Relaxed structures: amorphous Al40Mg38Hf22 oxide

A learned potential made each cell by melting and quenching, and DFT then relaxed it at 0 K.

A cell of the glass, with its volume free (Al16Hf9Mg15O57), relaxed in r2SCAN+rVV10:
97
Lattice="10.429 0 0 0 10.429 0 0 0 10.429" pbc="T T T"
O 4.027 5.352 0.079
O 4.14 2.631 0.21
O 8.292 7.078 0.276
O 7.198 4.586 0.445
Al 0.363 2.209 0.54
O 2.369 8.338 0.521
Al 2.935 3.956 0.597
O 9.065 2.412 0.917
O 7.485 9.41 0.868
O 1.086 0.683 0.974
O 4.908 10.304 1.133
O 1.334 3.502 1.201
Al 4.718 1.563 1.503
O 5.461 7.316 1.539
Hf 9.271 8.486 1.543
Mg 7.185 6.301 1.691
Al 1.915 7.919 2.145
O 6.17 2.302 2.177
Hf 7.934 3.465 2.249
O 0.305 7.259 2.197
Hf 5.976 9.199 2.275
O 3.604 4.108 2.35
Al 0.787 0.294 2.633
O 9.508 4.727 2.643
Mg 4.668 5.716 2.645
O 3.045 6.841 2.822
O 9.646 9.945 2.819
O 3.533 1.361 2.874
Mg 1.05 4.316 2.942
O 8.285 7.364 2.951
O 1.954 9.451 3.004
O 6.67 5.11 3.129
Al 9.689 6.275 3.511
Al 3.583 2.98 3.69
O 7.071 10.234 3.684
O 0.329 1.438 3.849
Al 3.277 10.271 3.849
O 4.678 9.254 3.909
O 8.211 2.491 4.026
Mg 6.341 1.783 4.138
O 1.007 5.92 4.268
O 2.034 3.387 4.389
Hf 8.876 0.452 4.533
O 4.73 5.905 4.695
Al 6.525 5.807 4.819
O 4.763 2.598 4.879
Hf 2.938 6.676 4.886
O 2.316 0.341 5.232
O 9.183 5.853 5.201
Mg 6.098 9.458 5.481
Hf 1.228 2.077 5.615
O 6.743 7.396 5.691
O 9.164 9.405 5.835
O 6.975 1.026 5.891
Mg 8.569 3.252 5.929
O 6.952 4.459 5.86
Al 0.466 5.516 5.982
O 2.681 8.237 6.105
O 9.762 1.53 6.195
Mg 8.824 7.516 6.252
O 2.326 5.514 6.386
Mg 4.543 1.802 6.575
O 4.486 10.119 6.62
O 0.299 3.834 6.685
Al 2.706 10.147 6.932
O 0.196 6.874 7.094
O 2.548 1.721 7.178
Al 6.275 4.051 7.366
Mg 9.948 10.402 7.389
Al 1.667 7.696 7.487
Al 7.07 0.986 7.644
Mg 6.269 7.384 7.599
O 6.718 9.52 7.71
O 1.188 9.451 7.784
O 7.518 2.861 7.876
O 4.663 3.611 7.862
Mg 3.255 5.066 8.021
O 8.17 7.367 8.176
Al 4.967 9.915 8.378
O 5.494 1.211 8.47
Al 0.658 3.611 8.467
O 6.361 5.463 8.458
O 2.855 6.972 8.616
O 8.476 0.507 8.671
Mg 3.481 1.956 8.922
O 3.275 10.27 8.893
O 9.659 4.421 9.113
O 0.285 2.039 9.185
O 2.24 3.89 9.186
O 5.311 8.264 9.16
Mg 8.741 2.39 9.369
Hf 8.209 5.673 9.361
Hf 7.997 9.038 9.383
Mg 1.494 9.81 9.854
Mg 5.476 4.098 9.958
O 9.906 9.078 10.072
Hf 3.944 7.361 10.285

A cell of the glass, with its volume free (Al16Hf9Mg16O58), relaxed in r2SCAN+rVV10:
99
Lattice="10.3717 0 0 0 10.3717 0 0 0 10.3717" pbc="T T T"
Al 8.664 10.237 0.114
O 3.19 5.115 0.199
O 6.532 6.985 0.262
O 10.211 0.657 0.444
Al 6.608 5.211 0.357
Al 3.208 0.954 0.495
O 9.215 8.523 0.478
Mg 0.973 9.491 0.674
O 7.076 0.185 0.767
Hf 5.608 8.919 0.823
Mg 6.054 1.958 0.865
O 5.611 3.991 1.07
Hf 2.592 6.935 1.055
O 0.45 6.174 1.194
O 9.972 2.949 1.404
O 7.926 5.161 1.506
Mg 7.982 7.181 1.702
O 2.179 0.417 1.932
Hf 3.618 3.919 1.93
Mg 9.758 4.734 1.921
O 4.305 2.016 1.962
O 1.569 8.367 2.211
Hf 0.417 1.509 2.458
O 4.047 7.717 2.479
O 6.779 8.432 2.476
O 1.982 3.079 2.833
O 2.593 5.704 2.771
O 4.873 10.096 2.823
Mg 6.72 4.113 2.857
O 9.37 0.274 3.077
O 6.78 2.15 3.133
Mg 0.766 6.864 3.163
O 9.121 7.173 3.246
Al 5.187 1.431 3.429
O 4.883 4.712 3.411
Hf 2.882 9.467 3.396
Al 4.014 6.248 3.749
Mg 8.652 9.01 3.744
O 0.08 5.117 3.839
Al 5.77 8.841 3.895
Mg 8.384 1.549 4.247
Al 1.099 3.757 4.185
O 10.296 2.413 4.326
O 7.534 4.968 4.416
O 5.409 7.195 4.612
O 1.552 0.054 4.686
O 2.212 7.89 4.807
O 7.081 9.575 4.807
O 4.563 1.638 5.02
Hf 9.11 6.15 5.035
O 4.323 9.395 5.081
O 9.832 8.207 5.333
O 3.72 5.739 5.522
Al 1.004 8.999 5.591
O 1.939 3.636 5.673
Hf 6.058 5.462 5.713
Mg 1.216 1.787 5.922
O 8.481 0.999 6.142
Hf 3.891 7.722 6.255
Al 4.305 0.372 6.377
Mg 3.796 3.118 6.355
Al 7.396 10.013 6.469
O 0.087 5.871 6.568
O 7.745 6.124 6.642
O 5.725 3.769 6.676
Mg 2.045 5.319 6.749
O 2.957 1.395 6.952
O 5.926 0.33 7.217
O 0.999 9.121 7.348
O 5.419 6.855 7.355
Mg 9.856 7.816 7.36
O 8.05 8.642 7.356
O 3.668 9.312 7.513
Al 8.958 1.648 7.685
O 2.757 6.95 7.796
O 0.313 1.707 7.865
O 8.372 3.306 7.935
O 3.321 4.288 8
Mg 9.596 4.853 8.043
Mg 1.761 0.446 8.102
Al 6.617 3.489 8.181
Hf 7.098 7.281 8.474
Mg 4.25 5.882 8.743
Al 2.714 8.499 8.835
O 8.216 0.547 8.866
O 9.122 6.611 8.94
Al 6.26 0.433 9.034
O 6.429 5.079 8.996
O 0.675 4.242 9.175
O 6.138 2.221 9.255
O 6.33 8.986 9.261
Al 2.367 3.966 9.398
O 2.334 10.112 9.764
Mg 0.239 2.447 9.942
O 1.348 7.8 9.879
O 3.917 7.823 10.132
Al 10.155 7.122 10.254
O 4.774 0.315 10.358
O 2.458 2.494 10.36

A cell of the glass, with its volume free (Al16Hf9Mg15O57), relaxed in r2SCAN+rVV10:
97
Lattice="10.2936 0 0 0 10.2936 0 0 0 10.2936" pbc="T T T"
O 4.279 7.042 0.092
Hf 10.244 8.854 0.148
O 3.531 9.845 0.092
Mg 2.032 0.777 0.171
Al 7.49 0.198 0.292
Mg 9.3 2.647 0.389
Mg 6.585 3.646 0.55
O 6.369 5.736 0.595
Hf 8.459 6.167 0.877
O 3.613 1.952 0.999
O 0.752 1.947 1.051
Hf 1.616 5.897 1.317
O 8.999 10.041 1.427
Mg 4.638 0.052 1.544
O 10.176 7.071 1.533
Al 5.584 7.05 1.66
O 1.123 9.738 1.725
O 6.602 0.376 1.918
O 3.185 4.658 1.875
O 7.395 7.545 2.033
Hf 2.209 2.937 2.248
Al 10.181 0.897 2.274
O 8.853 2.25 2.335
O 6.029 3.218 2.334
O 0.724 4.387 2.342
O 4.983 8.558 2.342
O 8.336 5.229 2.673
O 2.429 7.367 2.738
Mg 7.846 9.314 2.857
O 5.112 6.088 3.127
Al 2.01 9.052 3.083
Hf 7.03 1.866 3.296
Mg 4.686 4.187 3.271
Mg 9.45 3.848 3.411
O 3.431 10.138 3.41
O 0.961 1.324 3.634
O 3.444 2.707 3.802
Al 3.635 6.714 3.842
Hf 7.99 6.704 3.987
Al 5.025 9.141 4.009
O 8.391 0.606 4.313
O 9.012 8.467 4.273
O 5.562 0.642 4.485
Al 3.878 1.213 4.543
O 6.618 8.46 4.511
O 1.232 9.054 4.734
O 7.697 3.181 4.758
O 9.855 6.257 4.84
O 2.83 5.533 4.902
O 0.048 3.459 5.11
O 4.136 7.947 5.056
Al 1.274 0.513 5.165
O 7.012 5.908 5.514
Al 10.265 7.922 5.538
O 5.106 3.913 5.584
Mg 9.122 2.04 5.657
Hf 7.787 9.64 5.79
O 2.874 0.78 5.886
Al 6.81 4.203 5.864
Hf 0.861 5.035 5.853
Al 3.728 4.721 6.244
Mg 5.844 7.233 6.412
O 0.317 0.813 6.575
Mg 3.007 7.659 6.631
O 1.16 7.117 6.743
O 9.063 8.511 6.804
O 2.309 4.104 7.001
O 8.113 0.983 7.072
O 6.27 9.113 7.121
O 4.233 6.107 7.275
O 7.383 3.722 7.471
O 10.064 4.949 7.595
Mg 2.377 0.476 7.745
Al 9.701 0.696 8.143
O 3.645 8.866 8.066
Mg 6.8 1.974 8.19
O 6.652 6.674 8.237
Al 8.843 4.009 8.38
O 5.049 1.162 8.493
Mg 7.77 8.294 8.497
Al 5.241 9.706 8.478
Mg 1.344 3.519 8.589
Mg 0.549 6.478 8.611
O 9.806 2.487 8.686
O 2.525 2.029 8.912
Hf 5.228 5.768 9.126
O 0.891 10.156 9.051
O 8.756 9.941 9.295
O 5.104 3.742 9.423
O 9.166 7.306 9.534
Al 4.116 2.272 9.565
Al 3.209 8.308 9.755
O 6.339 9.327 9.811
O 1.313 5.026 9.855
O 1.617 7.639 9.937
O 7.421 1.92 10.093
O 8.509 4.395 10.094

A cell of the glass, with its volume free (Al16Hf9Mg15O57), relaxed in r2SCAN+rVV10:
97
Lattice="10.4462 0 0 0 10.4462 0 0 0 10.4462" pbc="T T T"
O 4.167 2.928 0.159
O 8.605 8.905 0.195
Al 7.842 5.533 0.267
O 6.637 1.546 0.432
O 9.219 2.113 0.629
Al 5.582 0.202 0.658
O 1.671 2.841 0.69
Al 2.875 4.091 0.695
O 1.89 8.808 0.704
O 6.863 4.137 0.889
O 6.804 6.836 0.906
Mg 2.273 6.869 1.019
Mg 9.051 0.087 1.08
O 3.97 0.606 1.214
O 9.261 5.789 1.179
O 5.747 9.118 1.491
Al 0.335 2.188 1.567
Mg 8.655 7.626 1.721
Mg 3.697 9.16 1.725
O 0.396 0.483 1.907
Al 3.977 2.224 1.961
Hf 7.618 2.485 2.093
O 3.829 7.273 2.222
Al 0.976 9.341 2.162
O 3.566 4.033 2.315
Mg 5.44 4.61 2.391
O 8.016 0.616 2.678
O 5.631 2.493 2.723
Mg 10.258 5.201 2.667
O 1.522 6.079 2.658
Mg 5.886 7.525 2.764
O 10.175 8.339 2.783
O 10.429 3.196 2.976
O 2.359 9.369 3.296
O 3.076 1.783 3.445
O 7.654 8.22 3.486
O 6.209 5.714 3.771
O 7.975 3.314 3.932
Hf 2.65 7.083 3.931
Al 7.614 9.916 3.948
O 9.055 5.871 4.113
Al 2.303 0.436 4.258
Mg 4.984 1.597 4.401
Mg 2.933 3.696 4.425
O 4.735 7.898 4.612
O 6.076 10.434 4.608
Hf 9.497 7.716 4.727
Al 7.694 4.896 4.771
O 3.567 5.54 4.771
O 0.729 0.909 4.853
Hf 9.98 2.879 5.009
O 1.05 7.56 5.163
O 8.915 9.753 5.154
Al 5.158 6.192 5.271
O 3.521 0.128 5.487
Al 4.883 9.426 5.462
O 4.277 2.842 5.641
O 1.227 3.675 5.599
Al 10.173 0.109 6.072
O 8.897 4.233 6.139
O 6.499 5.109 6.111
O 9.614 1.668 6.669
O 9.181 7.422 6.74
Mg 5.354 3.704 6.895
O 4.818 6.687 6.962
Mg 3.676 1.437 7.092
Mg 0.9 7.279 7.149
O 5.301 9.515 7.117
Al 1.462 3.905 7.387
O 0.35 9.566 7.351
O 1.933 5.587 7.519
Mg 6.563 6.232 7.829
Al 8.812 4.302 7.9
Mg 6.52 0.295 8.021
O 5.471 1.981 8.005
O 2.549 2.728 8.023
O 2.736 8.117 8.044
O 10.39 3.624 8.324
O 8.414 0.072 8.403
Hf 3.6 6.224 8.473
Al 4.31 9.109 8.523
O 7.861 2.939 8.629
Hf 8.911 8.514 8.558
O 3.181 0.071 8.748
O 5.231 4.743 8.658
O 7.06 7.856 8.732
Hf 9.531 1.733 8.781
O 8.07 5.478 8.949
O 0.247 7.739 9.108
Hf 1.46 9.369 9.11
O 0.657 0.748 9.568
Hf 5.987 3.093 9.612
O 5.678 9.878 9.562
Mg 2.532 1.718 9.692
O 4.556 7.676 9.667
O 2.763 5.516 10.239
Al 6.215 8.184 10.304

A cell of the glass, with its volume free (Al16Hf9Mg16O58), relaxed in r2SCAN+rVV10:
99
Lattice="10.3549 0 0 0 10.3549 0 0 0 10.3549" pbc="T T T"
Al 5.876 7.331 0.119
O 1.95 8.706 0.088
O 1.512 1.46 0.181
Mg 8.36 9.456 0.167
Mg 0.509 7.363 0.263
Al 6.576 4.463 0.374
Al 3.14 5.62 0.542
O 4.334 1.373 0.608
O 0.237 4.135 0.926
O 6.708 0.036 1.01
O 3.164 3.95 1.048
O 8.137 5.187 0.965
O 9.785 0.145 1.138
Hf 10.053 2.138 1.246
O 1.7 6.26 1.412
O 9.38 7.759 1.426
O 4.202 6.547 1.645
Hf 6 1.842 1.709
O 6.59 7.514 1.744
Hf 3.09 8.288 1.767
Mg 2.764 1.489 1.875
O 5.777 4.018 1.891
Al 8.152 6.714 1.971
Al 1.08 4.769 2.327
O 8.353 2.611 2.441
O 1.115 2.471 2.659
Al 4.041 4.066 2.659
Mg 9.961 9.132 2.747
O 1.515 8.724 2.817
Mg 6.491 9.277 2.78
O 4.377 9.485 2.753
O 4.269 2.324 3.021
Mg 5.589 6.471 3.105
Al 8.318 4.203 3.339
O 10.014 4.747 3.479
O 7.647 5.905 3.508
O 6.391 0.806 3.585
O 2.352 4.598 3.588
O 2.51 0.626 3.848
O 8.301 8.604 3.787
O 4.669 5.075 3.983
Al 1.23 1.697 4.222
Hf 4.492 0.743 4.379
O 10.005 1.052 4.504
Mg 8.031 1.565 4.459
O 5.867 7.845 4.606
Mg 2.19 9.14 4.604
O 3.142 7.321 4.81
O 7.585 3.527 4.855
Al 3.116 5.542 5.002
Mg 0.621 4.264 5.081
Hf 7.724 7.343 5.218
Mg 5.632 4.128 5.322
O 0.403 9.011 5.489
O 1.694 2.566 5.689
Al 4.496 8.051 5.686
O 3.931 9.696 5.656
O 4.928 2.177 5.823
Al 9.875 0.066 5.995
O 1.595 5.531 6.029
O 8.145 0.441 6.131
Mg 0.705 7.227 6.091
O 6.64 5.655 6.274
O 4.041 4.825 6.394
O 9.206 6.35 6.419
O 9.847 3.535 6.554
Hf 8.106 4.408 6.825
Mg 3.251 3.158 6.861
O 7.767 8.393 7.011
Al 0.696 2.51 7.253
O 4.626 7.573 7.359
O 0.284 0.811 7.499
Al 5.533 1.92 7.483
Al 7.408 10.054 7.534
O 7.14 2.739 7.612
O 1.547 7.596 7.756
Mg 4.891 5.673 7.948
O 5.791 0.261 7.983
Mg 1.596 5.503 8.082
O 1.785 3.416 8.264
O 4.409 2.814 8.399
Hf 8.769 7.187 8.423
O 2.719 10.185 8.516
Hf 3.164 8.227 8.594
O 8.149 5.115 8.72
O 8.189 0.389 8.967
Al 7.89 2.09 9.11
O 3.14 6.075 9.22
O 9.875 8.687 9.225
O 10.353 5.987 9.295
Hf 0.94 10.248 9.367
O 7.32 7.889 9.6
O 9.364 2.833 9.663
Mg 3.052 2.631 9.758
O 5.677 5.671 9.841
Mg 5.222 10.331 9.91
Al 9.431 4.645 10.034
O 4.566 8.496 10.223
O 6.786 2.74 10.312

A cell of the glass, with its volume free (Al18Hf9Mg16O61), relaxed in r2SCAN+rVV10:
104
Lattice="10.7302 0 0 0 10.7302 0 0 0 10.7302" pbc="T T T"
Mg 0.292 0.261 0.084
O 0.335 9.003 0.134
O 5.838 0.078 0.181
O 8.798 3.765 0.34
O 1.927 4.173 0.354
O 10.314 5.865 0.446
Mg 1.045 7.238 0.416
Al 4.73 9.481 0.363
Mg 7.739 0.17 0.525
Al 0.124 4.074 0.531
O 5.201 7.778 0.554
O 1.984 0.985 0.708
Mg 5.92 5.841 0.766
O 6.038 3.52 0.976
Mg 5.21 1.73 1.133
O 7.778 6.276 1.078
O 8.259 9.087 1.08
Al 3.135 5.097 1.454
O 2.642 6.831 1.478
Al 7.651 3.217 1.557
O 3.733 9.582 1.838
O 7.619 1.516 1.963
Al 9.194 5.443 2.017
Al 7.779 7.752 2.077
Al 2.743 0.324 2.158
O 10.581 4.227 2.284
O 4.728 5.604 2.438
Hf 4.269 7.68 2.526
O 4.089 1.399 2.613
O 8.026 4.258 2.871
O 6.284 7.821 3.004
O 2.665 4.399 3.069
O 9.053 6.911 3.073
O 1.586 0.232 3.434
O 9.426 10.714 3.527
Al 7.996 0.894 3.624
Al 0.95 4.396 3.658
O 6.472 0.171 4.138
Al 5.081 1.257 4.078
O 5.786 2.918 4.146
O 0.633 6.085 4.148
Hf 4.449 4.458 4.268
O 3.309 7.793 4.267
Al 0.186 10.319 4.276
O 0.387 8.569 4.528
Al 7.618 3.838 4.555
Al 9.869 7.225 4.628
O 0.794 3.014 4.654
Al 1.674 7.365 4.728
Mg 2.135 1.663 4.758
Mg 6.855 7.154 4.76
O 8.123 2.094 4.964
O 6.517 5.187 5.031
O 3.838 0.64 5.124
O 8.431 8.217 5.225
O 9.155 4.429 5.329
O 3.353 3.208 5.446
Mg 9.968 2.56 5.584
O 0.305 0.521 5.843
O 4.337 5.698 5.821
O 5.732 8.324 5.832
Mg 6.827 9.885 5.787
O 2.037 7.032 6.386
Hf 3.961 7.699 6.435
O 10.027 6.651 6.457
Al 4.032 0.198 6.764
Al 8.893 5.2 6.868
Mg 7.322 1.831 6.974
O 7.63 6.5 7.146
O 3.199 9.443 7.114
O 8.404 10.155 7.089
O 5.781 0.439 7.153
Al 3.363 3.126 7.16
Hf 5.963 5.396 7.158
O 7.544 3.863 7.292
Hf 8.83 8.167 7.272
O 9.409 2.001 7.528
Hf 10.271 0.151 7.65
Mg 0.756 6.952 7.737
O 3.337 1.456 7.816
O 4.86 3.782 7.809
O 0.027 8.879 7.806
O 4.755 6.796 8.076
O 2.152 3.68 8.299
O 9.593 4.939 8.52
Mg 2.025 9.325 8.787
O 1.131 0.43 8.94
Mg 5.317 0.75 9.094
Hf 8.851 3.163 9.076
O 6.966 2.178 9.275
O 1.97 7.022 9.319
O 8.739 7.831 9.293
Mg 2.498 5.14 9.45
O 6.745 5.22 9.473
Hf 2.146 2.076 9.662
Hf 5.539 3.688 9.724
O 3.772 9.419 9.678
Mg 3.991 7.351 9.756
O 9.237 0.003 9.933
Mg 8.565 6.02 9.988
O 0.072 2.671 10.068
O 4.183 2.151 10.176
Al 9.367 8.989 10.428
O 4.185 5.203 10.537
